Relaxed crystal structures

Sn2(PO4)2(SO4) (Cc), relaxed in r2SCANh:
{"group": "Cc", "cell": {"a": 14.844, "b": 8.615, "c": 8.941, "beta": 124.5}, "sites": [["Sn", "4a", 0, 0.2412, 0], ["Sn", "4a", 0.2228, 0.2504, 0.6285], ["P", "4a", 0.1122, 0.0296, 0.8144], ["P", "4a", 0.2561, 0.4057, 0.3254], ["S", "4a", 0.4625, 0.0907, 0.7989], ["O", "4a", 0.0613, 0.1365, 0.8811], ["O", "4a", 0.0198, 0.0719, 0.1658], ["O", "4a", 0.0673, 0.3441, 0.442], ["O", "4a", 0.1452, 0.342, 0.1745], ["O", "4a", 0.2009, 0.0724, 0.4675], ["O", "4a", 0.1641, 0.1233, 0.7391], ["O", "4a", 0.2774, 0.3807, 0.5123], ["O", "4a", 0.2584, 0.4186, 0.8047], ["O", "4a", 0.3455, 0.3252, 0.3178], ["O", "4a", 0.3786, 0.1637, 0.8143], ["O", "4a", 0.4612, 0.0777, 0.3193], ["O", "4a", 0.4399, 0.1166, 0.6183]]}

Li2SnO3 (C2/c), relaxed in r2SCANh:
{"group": "C2/c", "cell": {"a": 5.267, "b": 9.155, "c": 9.954, "beta": 100.41}, "sites": [["Li", "4c", 0.25, 0.25, 0], ["Li", "4e", 0, 0.5853, 0.25], ["Li", "8f", 0.2358, 0.4221, 0.4991], ["Sn", "4e", 0, 0.2498, 0.25], ["Sn", "4e", 0, 0.9173, 0.25], ["O", "8f", 0.1105, 0.0833, 0.1334], ["O", "8f", 0.1346, 0.4076, 0.1308], ["O", "8f", 0.1361, 0.2401, 0.6333]]}

Ca2SnO4 (Pbam), relaxed in r2SCANh:
{"group": "Pbam", "cell": {"a": 5.731, "b": 9.699, "c": 3.256}, "sites": [["Ca", "4g", 0.0701, 0.3184, 0], ["Sn", "2b", 0, 0, 0.5], ["O", "4g", 0.2267, 0.0482, 0], ["O", "4h", 0.1354, 0.8077, 0.5]]}

Tl2SnO3 (Pnma), relaxed in r2SCANh:
{"group": "Pnma", "cell": {"a": 10.249, "b": 3.238, "c": 12.585}, "sites": [["Tl", "4c", 0.1429, 0.25, 0.1059], ["Tl", "4c", 0.2979, 0.25, 0.3463], ["Sn", "4c", 0.0341, 0.25, 0.6101], ["O", "4c", 0.0496, 0.25, 0.3122], ["O", "4c", 0.2035, 0.25, 0.6917], ["O", "4c", 0.3952, 0.25, 0.0127]]}

BaSnGe3O9 (P-6c2), relaxed in r2SCANh:
{"group": "P-6c2", "cell": {"a": 6.909, "c": 10.283}, "sites": [["Ba", "2a", 0, 0, 0], ["Sn", "2c", "1/3", "2/3", 0], ["Ge", "6k", 0.4451, 0.039, 0.25], ["O", "6k", 0.399, 0.2685, 0.25], ["O", "12l", 0.0992, 0.4101, 0.1094]]}

CaSnO3 (R-3), relaxed in r2SCANh:
{"group": "R-3", "cell": {"a": 5.485, "c": 15.274}, "sites": [["Ca", "6c", 0, 0, 0.1377], ["Sn", "6c", 0, 0, 0.3455], ["O", "18f", 0.0193, 0.3888, 0.9243]]}

Sr3Sn2O7 (Cmcm), relaxed in r2SCANh:
{"group": "Cmcm", "cell": {"a": 20.495, "b": 5.776, "c": 5.706}, "sites": [["Sr", "4c", 0, 0.2471, 0.25], ["Sr", "8g", 0.1867, 0.239, 0.25], ["Sn", "8g", 0.0984, 0.749, 0.25], ["O", "4c", 0, 0.6857, 0.25], ["O", "8e", 0.0846, 0, 0], ["O", "8e", 0.3903, 0, 0], ["O", "8g", 0.1968, 0.8024, 0.25]]}

SrSnO3 (I4/mcm), relaxed in r2SCANh:
{"group": "I4/mcm", "cell": {"a": 5.66, "c": 8.194}, "sites": [["Sr", "4b", 0, 0.5, 0.25], ["Sn", "4c", 0, 0, 0], ["O", "4a", 0, 0, 0.25], ["O", "8h", 0.1991, 0.6991, 0]]}

Ho2Sn2O7 (Fd-3m), relaxed in r2SCANh:
{"group": "Fd-3m", "origin": 2, "cell": {"a": 10.327}, "sites": [["Ho", "16c", 0, 0, 0], ["Sn", "16d", 0.5, 0.5, 0.5], ["O", "8a", 0.125, 0.125, 0.125], ["O", "48f", 0.4117, 0.125, 0.125]]}

Nd2Sn2O7 (Fd-3m), relaxed in r2SCANh:
{"group": "Fd-3m", "origin": 2, "cell": {"a": 10.589}, "sites": [["Nd", "16c", 0, 0, 0], ["Sn", "16d", 0.5, 0.5, 0.5], ["O", "8a", 0.125, 0.125, 0.125], ["O", "48f", 0.4181, 0.125, 0.125]]}

Cd2SnO4 (Pbam), relaxed in r2SCANh:
{"group": "Pbam", "cell": {"a": 5.567, "b": 9.907, "c": 3.189}, "sites": [["Cd", "4g", 0.0597, 0.3232, 0], ["Sn", "2b", 0, 0, 0.5], ["O", "4g", 0.2337, 0.0411, 0], ["O", "4h", 0.1365, 0.8086, 0.5]]}

Bi2Sn2O7 (Fd-3m), relaxed in r2SCANh:
{"group": "Fd-3m", "origin": 2, "cell": {"a": 10.591}, "sites": [["Bi", "16c", 0, 0, 0], ["Sn", "16d", 0.5, 0.5, 0.5], ["O", "8a", 0.125, 0.125, 0.125], ["O", "48f", 0.4193, 0.125, 0.125]]}
